Relaxed surfaces of MnNiGa (P63/mmc)

Miller indices refer to the conventional cell with roughly a = 4.1 Å, c = 5.2 Å. A slab's termination, or an adsorbate's site, needn't be the most stable one. Unless it was free, the lattice is the bulk crystal's, which may come from another functional.

A (0001) slab (8 Ga, 8 Mn and 8 Ni atoms, net moment 32 μB), relaxed in r2SCAN with the first 13 atoms held:
24
Lattice="4.1057 0 0 0 7.1113 0 0 0 24.9374" pbc="T T F"
Mn 0 7.09 6.046
Ga 2.053 1.246 7.212
Ga 0 4.696 7.224
Ni 2.053 5.986 7.311
Ni 0 2.322 7.467
Mn 2.053 3.583 8.432
Mn 0 7.096 8.606
Ni 2.053 1.185 9.887
Ga 0 2.37 9.887
Ni 0 4.741 9.887
Ga 2.053 5.926 9.887
Mn 0 0 11.219
Mn 2.053 3.556 11.219
Ga 2.053 1.174 12.454
Ga 0 4.751 12.528
Ni 2.053 5.922 12.53
Ni 0 2.372 12.551
Mn 2.053 3.569 13.814
Mn 0 7.081 13.984
Ni 2.053 1.234 14.893
Ni 0 4.678 15.111
Ga 0 2.303 15.205
Ga 2.053 5.973 15.194
Mn 2.053 3.57 16.369

A (0001) slab with O added as an adsorbate (16 Ga, 16 Mn, 16 Ni and 1 O atoms, net moment 64.1 μB), relaxed in r2SCAN with the first 26 atoms held:
49
Lattice="4.1057 7.1113 0 -4.1057 7.1113 0 0 0 24.9374" pbc="T T F"
Mn 0 7.09 6.046
Mn 0 14.201 6.046
Ga 0 4.696 7.224
Ga -2.053 8.357 7.212
Ga 2.053 8.357 7.212
Ga 0 11.807 7.224
Ni -2.053 5.986 7.311
Ni 2.053 5.986 7.311
Ni 0 2.322 7.467
Ni 0 9.433 7.467
Mn -2.053 3.583 8.432
Mn 2.053 3.583 8.432
Mn 0 7.096 8.606
Mn 0 14.208 8.606
Ga 0 2.37 9.887
Ni 0 4.741 9.887
Ga -2.053 5.926 9.887
Ga 2.053 5.926 9.887
Ni -2.053 8.297 9.887
Ni 2.053 8.297 9.887
Ga 0 9.482 9.887
Ni 0 11.852 9.887
Mn 0 0 11.219
Mn -2.053 3.556 11.219
Mn 2.053 3.556 11.219
Mn 0 7.111 11.219
Ga -2.055 8.285 12.443
Ga 2.055 8.285 12.443
Ni 0 2.388 12.531
Ni -2.066 5.923 12.488
Ni 2.066 5.923 12.488
Ga 0 11.847 12.536
Ga 0 4.762 12.567
Ni 0 9.465 12.573
Mn -2.033 10.667 13.839
Mn 2.035 10.667 13.839
Mn 0.001 14.167 13.941
Mn 0.001 7.063 13.986
Ni -2.03 8.326 14.881
Ni 2.032 8.325 14.88
Ni 0.001 4.721 15.096
Ga -2.09 5.955 15.144
Ga 2.092 5.954 15.144
Ga 0.001 2.208 15.163
Ni 0.001 11.766 15.153
Ga 0.001 9.425 15.269
Mn -1.963 3.548 16.451
Mn 1.966 3.546 16.451
O 0.002 3.466 16.756

A (0001) slab (16 Ga, 16 Mn and 16 Ni atoms, net moment 64.1 μB), relaxed in r2SCAN with the first 26 atoms held:
48
Lattice="4.1057 7.1113 0 -4.1057 7.1113 0 0 0 24.9374" pbc="T T F"
Mn 0 7.09 6.046
Mn 0 14.201 6.046
Ga 0 4.696 7.224
Ga -2.053 8.357 7.212
Ga 2.053 8.357 7.212
Ga 0 11.807 7.224
Ni -2.053 5.986 7.311
Ni 2.053 5.986 7.311
Ni 0 2.322 7.467
Ni 0 9.433 7.467
Mn -2.053 3.583 8.432
Mn 2.053 3.583 8.432
Mn 0 7.096 8.606
Mn 0 14.208 8.606
Ga 0 2.37 9.887
Ni 0 4.741 9.887
Ga -2.053 5.926 9.887
Ga 2.053 5.926 9.887
Ni -2.053 8.297 9.887
Ni 2.053 8.297 9.887
Ga 0 9.482 9.887
Ni 0 11.852 9.887
Mn 0 0 11.219
Mn -2.053 3.556 11.219
Mn 2.053 3.556 11.219
Mn 0 7.111 11.219
Ni 0 2.371 12.546
Ga 0 4.748 12.528
Ni -2.052 5.921 12.538
Ni 2.052 5.921 12.538
Ga -2.053 8.284 12.454
Ga 2.053 8.284 12.453
Ni 0 9.482 12.539
Ga 0 11.861 12.526
Mn -2.047 10.672 13.813
Mn 2.048 10.672 13.813
Mn 0 7.075 13.983
Mn 0.001 14.182 13.984
Ni -2.052 8.338 14.894
Ni 2.052 8.337 14.894
Ni 0 4.67 15.111
Ni 0.001 11.78 15.11
Ga 0 2.297 15.194
Ga -2.053 5.963 15.195
Ga 2.054 5.963 15.195
Ga 0 9.409 15.205
Mn -2.049 3.556 16.369
Mn 2.05 3.556 16.369
